Relaxed structures from a DFT study of these cases:
- a 2-atom W cluster on bare ZrN(100)
- a single W adatom on bare ZrN(100)
- a 3-atom W cluster on bare ZrN(100)
- a 4-atom W cluster on bare ZrN(100)
- a 5-atom W cluster on bare ZrN(100)
- a 6-atom W cluster on bare ZrN(100)

They can include metastable forms and reference structures, such as a clean host or a free molecule. Learned potentials proposed many of the starting structures, and made any amorphous part.

A slab (N52W6Zr52, net moment 1 μB), relaxed in r2SCAN+rVV10 with the first 52 atoms held:
110
Lattice="11.6696 0 0 0 11.6696 0 0 0 25.4" pbc="T T F"
N 0 0 2
Zr 2.244 0.449 2
N 4.488 0.898 2
Zr 6.732 1.346 2
N 8.977 1.795 2
Zr 11.221 2.244 2
N 1.795 2.693 2
Zr 4.04 3.142 2
N 6.284 3.591 2
Zr 8.528 4.04 2
N 10.772 4.488 2
Zr 1.346 4.937 2
N 3.591 5.386 2
Zr 5.835 5.835 2
N 8.079 6.284 2
Zr 10.323 6.732 2
N 0.898 7.181 2
Zr 3.142 7.63 2
N 5.386 8.079 2
Zr 7.63 8.528 2
N 9.874 8.977 2
Zr 0.449 9.425 2
N 2.693 9.874 2
Zr 4.937 10.323 2
N 7.181 10.772 2
Zr 9.425 11.221 2
Zr 0 0 4.289
N 2.244 0.449 4.289
Zr 4.488 0.898 4.289
N 6.732 1.346 4.289
Zr 8.977 1.795 4.289
N 11.221 2.244 4.289
Zr 1.795 2.693 4.289
N 4.04 3.142 4.289
Zr 6.284 3.591 4.289
N 8.528 4.04 4.289
Zr 10.772 4.488 4.289
N 1.346 4.937 4.289
Zr 3.591 5.386 4.289
N 5.835 5.835 4.289
Zr 8.079 6.284 4.289
N 10.323 6.732 4.289
Zr 0.898 7.181 4.289
N 3.142 7.63 4.289
Zr 5.386 8.079 4.289
N 7.63 8.528 4.289
Zr 9.874 8.977 4.289
N 0.449 9.425 4.289
Zr 2.693 9.874 4.289
N 4.937 10.323 4.289
Zr 7.181 10.772 4.289
N 9.425 11.221 4.289
N 8.978 1.796 6.505
N 0 0.006 6.632
Zr 2.244 0.454 6.58
Zr 6.705 1.349 6.603
Zr 11.242 2.248 6.623
Zr 4.04 3.135 6.583
N 6.275 3.59 6.645
Zr 8.517 4.064 6.602
N 10.772 4.494 6.621
Zr 1.339 4.93 6.564
N 3.591 5.383 6.614
Zr 5.846 5.817 6.567
Zr 10.318 6.735 6.574
N 0.894 7.189 6.611
Zr 3.142 7.629 6.567
N 5.388 8.071 6.617
Zr 7.634 8.523 6.576
Zr 0.438 9.442 6.563
N 2.697 9.876 6.616
Zr 4.949 10.332 6.562
N 7.182 10.767 6.621
Zr 9.427 11.204 6.62
N 4.478 0.895 6.663
N 1.802 2.694 6.663
N 8.078 6.291 6.66
N 9.873 8.974 6.66
Zr 8.954 1.812 8.735
N 6.708 1.354 8.767
N 11.242 2.25 8.825
N 8.509 4.059 8.767
Zr 3.566 5.41 8.779
Zr 0.927 7.21 8.773
Zr 5.362 8.046 8.778
Zr 2.717 9.845 8.778
N 9.431 11.204 8.823
N 2.269 0.426 8.911
Zr 4.471 0.86 8.911
Zr 1.827 2.712 8.889
N 4.014 3.151 8.902
Zr 6.203 3.637 8.937
Zr 10.841 4.599 8.889
N 1.366 4.965 8.894
N 5.816 5.842 8.883
Zr 8.084 6.308 8.905
N 10.35 6.783 8.877
N 3.146 7.629 8.93
N 7.619 8.496 8.908
Zr 9.891 8.954 8.881
N 0.475 9.42 8.89
N 4.909 10.274 8.86
Zr 7.11 10.667 8.891
Zr 0.076 11.625 8.905
W 9.284 0.045 10.833
W 7.115 1.3 10.783
W 10.71 2.199 10.834
W 8.707 3.704 10.784
W 7.102 3.034 12.504
W 9.031 1.761 12.813

A slab (N52W6Zr52, net moment 1.5 μB), relaxed in RPBE with the first 52 atoms held:
110
Lattice="11.6696 0 0 0 11.6696 0 0 0 25.4" pbc="T T F"
N 0 0 2
Zr 2.244 0.449 2
N 4.488 0.898 2
Zr 6.732 1.346 2
N 8.977 1.795 2
Zr 11.221 2.244 2
N 1.795 2.693 2
Zr 4.04 3.142 2
N 6.284 3.591 2
Zr 8.528 4.04 2
N 10.772 4.488 2
Zr 1.346 4.937 2
N 3.591 5.386 2
Zr 5.835 5.835 2
N 8.079 6.284 2
Zr 10.323 6.732 2
N 0.898 7.181 2
Zr 3.142 7.63 2
N 5.386 8.079 2
Zr 7.63 8.528 2
N 9.874 8.977 2
Zr 0.449 9.425 2
N 2.693 9.874 2
Zr 4.937 10.323 2
N 7.181 10.772 2
Zr 9.425 11.221 2
Zr 0 0 4.289
N 2.244 0.449 4.289
Zr 4.488 0.898 4.289
N 6.732 1.346 4.289
Zr 8.977 1.795 4.289
N 11.221 2.244 4.289
Zr 1.795 2.693 4.289
N 4.04 3.142 4.289
Zr 6.284 3.591 4.289
N 8.528 4.04 4.289
Zr 10.772 4.488 4.289
N 1.346 4.937 4.289
Zr 3.591 5.386 4.289
N 5.835 5.835 4.289
Zr 8.079 6.284 4.289
N 10.323 6.732 4.289
Zr 0.898 7.181 4.289
N 3.142 7.63 4.289
Zr 5.386 8.079 4.289
N 7.63 8.528 4.289
Zr 9.874 8.977 4.289
N 0.449 9.425 4.289
Zr 2.693 9.874 4.289
N 4.937 10.323 4.289
Zr 7.181 10.772 4.289
N 9.425 11.221 4.289
N 4.495 0.905 6.522
N 2.686 9.867 6.522
Zr 2.216 0.47 6.583
Zr 11.205 2.239 6.618
N 1.782 2.709 6.648
Zr 8.513 4.03 6.617
N 10.763 4.49 6.641
Zr 1.344 4.949 6.605
Zr 5.837 5.823 6.605
N 8.087 6.282 6.641
Zr 10.338 6.742 6.618
N 5.399 8.063 6.648
Zr 7.646 8.533 6.618
Zr 4.966 10.302 6.584
Zr 9.425 11.221 6.639
N 11.659 0.004 6.672
Zr 6.742 1.338 6.664
N 8.972 1.794 6.67
Zr 4.031 3.175 6.657
N 6.278 3.582 6.702
N 3.59 5.386 6.678
N 0.903 7.19 6.701
Zr 3.15 7.597 6.657
N 9.879 8.978 6.67
Zr 0.439 9.434 6.665
N 7.192 10.768 6.672
N 2.228 0.484 8.804
Zr 4.473 0.883 8.751
Zr 10.734 4.496 8.836
Zr 8.117 6.276 8.836
Zr 2.708 9.89 8.75
N 4.953 10.287 8.805
Zr 8.989 1.803 8.891
Zr 1.691 2.745 8.922
N 4.017 3.147 8.901
N 3.164 7.626 8.898
Zr 5.49 8.025 8.922
Zr 9.861 8.969 8.893
Zr 11.614 0.036 8.951
N 11.177 2.268 8.99
Zr 6.329 3.626 8.976
N 8.522 4.043 9.006
N 1.306 4.947 8.952
Zr 3.59 5.386 8.965
N 5.875 5.825 8.953
N 10.329 6.729 9.007
Zr 0.852 7.147 8.979
N 7.673 8.504 8.99
Zr 7.236 10.736 8.952
N 9.425 11.221 9.041
N 6.708 1.321 9.109
N 0.474 9.45 9.1
W 2.678 0.419 10.823
W 4.502 10.354 10.823
W 3.954 2.727 10.906
W 3.221 8.043 10.903
W 5.741 1.082 11.066
W 1.428 9.686 11.058

A slab (N52W6Zr52, net moment 0.7 μB), relaxed in PBEsol with the first 52 atoms held:
110
Lattice="11.6696 0 0 0 11.6696 0 0 0 25.4" pbc="T T F"
N 0 0 2
Zr 2.244 0.449 2
N 4.488 0.898 2
Zr 6.732 1.346 2
N 8.977 1.795 2
Zr 11.221 2.244 2
N 1.795 2.693 2
Zr 4.04 3.142 2
N 6.284 3.591 2
Zr 8.528 4.04 2
N 10.772 4.488 2
Zr 1.346 4.937 2
N 3.591 5.386 2
Zr 5.835 5.835 2
N 8.079 6.284 2
Zr 10.323 6.732 2
N 0.898 7.181 2
Zr 3.142 7.63 2
N 5.386 8.079 2
Zr 7.63 8.528 2
N 9.874 8.977 2
Zr 0.449 9.425 2
N 2.693 9.874 2
Zr 4.937 10.323 2
N 7.181 10.772 2
Zr 9.425 11.221 2
Zr 0 0 4.289
N 2.244 0.449 4.289
Zr 4.488 0.898 4.289
N 6.732 1.346 4.289
Zr 8.977 1.795 4.289
N 11.221 2.244 4.289
Zr 1.795 2.693 4.289
N 4.04 3.142 4.289
Zr 6.284 3.591 4.289
N 8.528 4.04 4.289
Zr 10.772 4.488 4.289
N 1.346 4.937 4.289
Zr 3.591 5.386 4.289
N 5.835 5.835 4.289
Zr 8.079 6.284 4.289
N 10.323 6.732 4.289
Zr 0.898 7.181 4.289
N 3.142 7.63 4.289
Zr 5.386 8.079 4.289
N 7.63 8.528 4.289
Zr 9.874 8.977 4.289
N 0.449 9.425 4.289
Zr 2.693 9.874 4.289
N 4.937 10.323 4.289
Zr 7.181 10.772 4.289
N 9.425 11.221 4.289
Zr 2.208 0.471 6.524
N 4.495 0.906 6.455
Zr 1.346 4.949 6.549
Zr 5.836 5.822 6.549
N 2.686 9.866 6.455
Zr 4.973 10.301 6.524
N 11.653 0.006 6.611
Zr 6.743 1.338 6.616
N 8.973 1.795 6.614
Zr 11.204 2.24 6.555
N 1.779 2.711 6.589
Zr 4.032 3.174 6.592
N 6.278 3.581 6.637
Zr 8.51 4.029 6.556
N 10.76 4.491 6.587
N 3.591 5.386 6.621
N 8.091 6.281 6.588
Zr 10.341 6.743 6.556
N 0.903 7.191 6.637
Zr 3.15 7.598 6.592
N 5.402 8.061 6.589
Zr 7.646 8.531 6.555
N 9.878 8.977 6.614
Zr 0.439 9.434 6.615
N 7.197 10.766 6.611
Zr 9.425 11.221 6.575
Zr 4.461 0.871 8.627
Zr 2.72 9.9 8.627
N 2.226 0.487 8.709
Zr 10.738 4.498 8.738
Zr 8.113 6.275 8.738
N 4.955 10.285 8.709
Zr 11.613 0.042 8.835
Zr 8.989 1.803 8.791
Zr 1.688 2.747 8.808
N 4.013 3.14 8.802
Zr 3.591 5.386 8.839
N 3.168 7.631 8.802
Zr 5.493 8.025 8.809
Zr 9.862 8.969 8.791
Zr 7.238 10.729 8.835
N 11.172 2.268 8.872
Zr 6.323 3.63 8.862
N 8.522 4.044 8.882
N 1.304 4.947 8.853
N 5.878 5.825 8.853
N 10.329 6.728 8.882
Zr 0.858 7.143 8.862
N 7.679 8.504 8.872
N 9.425 11.221 8.914
N 6.684 1.313 8.98
N 0.497 9.459 8.98
W 2.686 0.411 10.676
W 4.494 10.36 10.677
W 3.97 2.685 10.753
W 3.211 8.086 10.753
W 5.767 1.076 10.875
W 1.415 9.697 10.875

A slab (N52W6Zr52, net moment 1.1 μB), relaxed in RPBE with the first 52 atoms held:
110
Lattice="11.6696 0 0 0 11.6696 0 0 0 25.4" pbc="T T F"
N 0 0 2
Zr 2.244 0.449 2
N 4.488 0.898 2
Zr 6.732 1.346 2
N 8.977 1.795 2
Zr 11.221 2.244 2
N 1.795 2.693 2
Zr 4.04 3.142 2
N 6.284 3.591 2
Zr 8.528 4.04 2
N 10.772 4.488 2
Zr 1.346 4.937 2
N 3.591 5.386 2
Zr 5.835 5.835 2
N 8.079 6.284 2
Zr 10.323 6.732 2
N 0.898 7.181 2
Zr 3.142 7.63 2
N 5.386 8.079 2
Zr 7.63 8.528 2
N 9.874 8.977 2
Zr 0.449 9.425 2
N 2.693 9.874 2
Zr 4.937 10.323 2
N 7.181 10.772 2
Zr 9.425 11.221 2
Zr 0 0 4.289
N 2.244 0.449 4.289
Zr 4.488 0.898 4.289
N 6.732 1.346 4.289
Zr 8.977 1.795 4.289
N 11.221 2.244 4.289
Zr 1.795 2.693 4.289
N 4.04 3.142 4.289
Zr 6.284 3.591 4.289
N 8.528 4.04 4.289
Zr 10.772 4.488 4.289
N 1.346 4.937 4.289
Zr 3.591 5.386 4.289
N 5.835 5.835 4.289
Zr 8.079 6.284 4.289
N 10.323 6.732 4.289
Zr 0.898 7.181 4.289
N 3.142 7.63 4.289
Zr 5.386 8.079 4.289
N 7.63 8.528 4.289
Zr 9.874 8.977 4.289
N 0.449 9.425 4.289
Zr 2.693 9.874 4.289
N 4.937 10.323 4.289
Zr 7.181 10.772 4.289
N 9.425 11.221 4.289
N 8.977 1.796 6.547
Zr 2.245 0.453 6.619
Zr 6.709 1.348 6.647
Zr 4.039 3.137 6.622
Zr 8.518 4.059 6.646
Zr 1.341 4.933 6.603
N 3.591 5.383 6.635
Zr 5.843 5.821 6.604
Zr 10.319 6.736 6.612
N 0.894 7.189 6.635
Zr 3.143 7.63 6.603
N 5.388 8.072 6.64
Zr 7.632 8.523 6.614
Zr 0.441 9.44 6.602
N 2.697 9.876 6.64
Zr 4.946 10.329 6.601
N -0.001 0.006 6.664
N 4.481 0.895 6.692
Zr 11.24 2.248 6.668
N 1.8 2.694 6.687
N 6.277 3.59 6.677
N 10.773 4.494 6.655
N 8.078 6.288 6.688
N 9.874 8.975 6.684
N 7.181 10.768 6.654
Zr 9.427 11.207 6.665
N 6.708 1.349 8.844
Zr 8.954 1.811 8.804
N 8.513 4.059 8.842
Zr 3.566 5.41 8.828
Zr 0.927 7.21 8.825
Zr 5.362 8.047 8.829
Zr 2.716 9.847 8.83
N 11.241 2.251 8.903
Zr 1.836 2.715 8.93
Zr 10.845 4.601 8.945
Zr 9.892 8.945 8.921
N 4.908 10.276 8.942
Zr 7.108 10.663 8.945
N 9.43 11.204 8.902
N 2.268 0.428 9
Zr 4.463 0.859 8.96
N 4.017 3.153 8.986
Zr 6.199 3.641 8.985
N 1.369 4.967 8.978
N 5.816 5.845 8.964
Zr 8.081 6.315 8.955
N 10.351 6.78 8.958
N 3.146 7.63 9.006
N 7.618 8.495 8.995
N 0.474 9.417 8.975
Zr 0.079 11.623 8.958
W 9.28 0.032 10.933
W 7.106 1.304 10.889
W 10.72 2.208 10.932
W 8.7 3.711 10.887
W 7.092 3.044 12.655
W 9.042 1.755 12.945

A slab (N52W6Zr52), relaxed in PBEsol with the first 52 atoms held:
110
Lattice="11.6696 0 0 0 11.6696 0 0 0 25.4" pbc="T T F"
N 0 0 2
Zr 2.244 0.449 2
N 4.488 0.898 2
Zr 6.732 1.346 2
N 8.977 1.795 2
Zr 11.221 2.244 2
N 1.795 2.693 2
Zr 4.04 3.142 2
N 6.284 3.591 2
Zr 8.528 4.04 2
N 10.772 4.488 2
Zr 1.346 4.937 2
N 3.591 5.386 2
Zr 5.835 5.835 2
N 8.079 6.284 2
Zr 10.323 6.732 2
N 0.898 7.181 2
Zr 3.142 7.63 2
N 5.386 8.079 2
Zr 7.63 8.528 2
N 9.874 8.977 2
Zr 0.449 9.425 2
N 2.693 9.874 2
Zr 4.937 10.323 2
N 7.181 10.772 2
Zr 9.425 11.221 2
Zr 0 0 4.289
N 2.244 0.449 4.289
Zr 4.488 0.898 4.289
N 6.732 1.346 4.289
Zr 8.977 1.795 4.289
N 11.221 2.244 4.289
Zr 1.795 2.693 4.289
N 4.04 3.142 4.289
Zr 6.284 3.591 4.289
N 8.528 4.04 4.289
Zr 10.772 4.488 4.289
N 1.346 4.937 4.289
Zr 3.591 5.386 4.289
N 5.835 5.835 4.289
Zr 8.079 6.284 4.289
N 10.323 6.732 4.289
Zr 0.898 7.181 4.289
N 3.142 7.63 4.289
Zr 5.386 8.079 4.289
N 7.63 8.528 4.289
Zr 9.874 8.977 4.289
N 0.449 9.425 4.289
Zr 2.693 9.874 4.289
N 4.937 10.323 4.289
Zr 7.181 10.772 4.289
N 9.425 11.221 4.289
N 8.977 1.796 6.48
Zr 1.34 4.932 6.545
Zr 5.845 5.821 6.546
Zr 3.143 7.631 6.542
Zr 0.439 9.441 6.545
Zr 4.945 10.33 6.544
N -0.001 0.004 6.601
Zr 2.241 0.452 6.559
N 4.478 0.895 6.625
Zr 6.707 1.349 6.579
Zr 11.242 2.248 6.603
N 1.804 2.695 6.621
Zr 4.042 3.138 6.56
N 6.275 3.591 6.615
Zr 8.516 4.06 6.577
N 10.774 4.494 6.593
N 3.591 5.387 6.58
N 8.078 6.291 6.622
Zr 10.32 6.734 6.553
N 0.897 7.188 6.579
N 5.386 8.072 6.584
Zr 7.631 8.525 6.554
N 9.874 8.972 6.617
N 2.696 9.874 6.583
N 7.18 10.767 6.592
Zr 9.429 11.204 6.601
N 6.706 1.349 8.743
Zr 8.945 1.816 8.681
N 8.513 4.061 8.741
Zr 3.568 5.408 8.729
Zr 0.925 7.21 8.726
Zr 5.364 8.049 8.73
Zr 2.715 9.851 8.731
Zr 4.459 0.861 8.834
N 11.237 2.249 8.811
Zr 1.841 2.716 8.806
Zr 10.847 4.603 8.827
Zr 8.079 6.319 8.83
N 10.352 6.779 8.848
Zr 9.892 8.937 8.799
N 4.907 10.275 8.835
Zr 7.107 10.66 8.827
N 9.429 11.207 8.81
Zr 0.076 11.623 8.84
N 2.267 0.428 8.883
N 4.016 3.154 8.868
Zr 6.198 3.641 8.872
N 1.371 4.968 8.865
N 5.815 5.847 8.851
N 3.145 7.63 8.879
N 7.619 8.495 8.879
N 0.474 9.417 8.863
W 7.118 1.302 10.734
W 8.708 3.7 10.733
W 9.27 0.058 10.781
W 10.692 2.204 10.78
W 7.095 3.043 12.449
W 9.017 1.771 12.762
